Relaxed point defects in TiZnGa2 (P4/mmm)

Each is one defect in a periodic cell, named by the atoms that it adds and removes. Nearby atoms may have rearranged, and its site needn't be the most stable one. Unless it was free, the lattice is the bulk crystal's, which may come from another functional.

One interstitial H atom (Ga16HTi8Zn8), relaxed in r2SCAN with the lattice free:
33
Lattice="7.8527 0 0 3.9264 -3.9415 -7.7252 -15.7054 15.7708 15.448" pbc="T T T"
H 5.885 -0.375 -4.113
Zn 1.958 -1.953 -3.875
Ga 1.958 0.005 -1.964
Ga 5.885 0.048 -1.853
Ti 3.923 0.006 -0.012
Ti 7.846 0.006 -0.012
Zn -1.968 1.987 0.013
Zn 1.958 1.963 -0.025
Ga 1.958 4.023 1.768
Ga -0.01 1.969 1.91
Ga 3.927 1.969 1.91
Ga -1.968 3.95 1.933
Ti 0.056 3.935 3.84
Ti 3.861 3.935 3.84
Zn -1.968 5.906 3.845
Zn -5.894 5.99 3.859
Ga -3.922 5.918 5.776
Ga -0.014 5.918 5.776
Ga -5.894 7.868 5.812
Ga -1.968 7.893 5.773
Ti -7.858 7.891 7.711
Ti -3.931 7.891 7.711
Zn -9.821 9.893 7.666
Zn -5.894 9.855 7.725
Ga -7.851 9.868 9.645
Ga -3.938 9.868 9.645
Ga -9.821 11.829 9.619
Ga -5.894 11.837 9.645
Ti -7.844 11.832 11.573
Ti -3.945 11.832 11.573
Zn -9.821 13.636 11.612
Ga -11.781 13.804 13.507
Ga -7.861 13.804 13.507
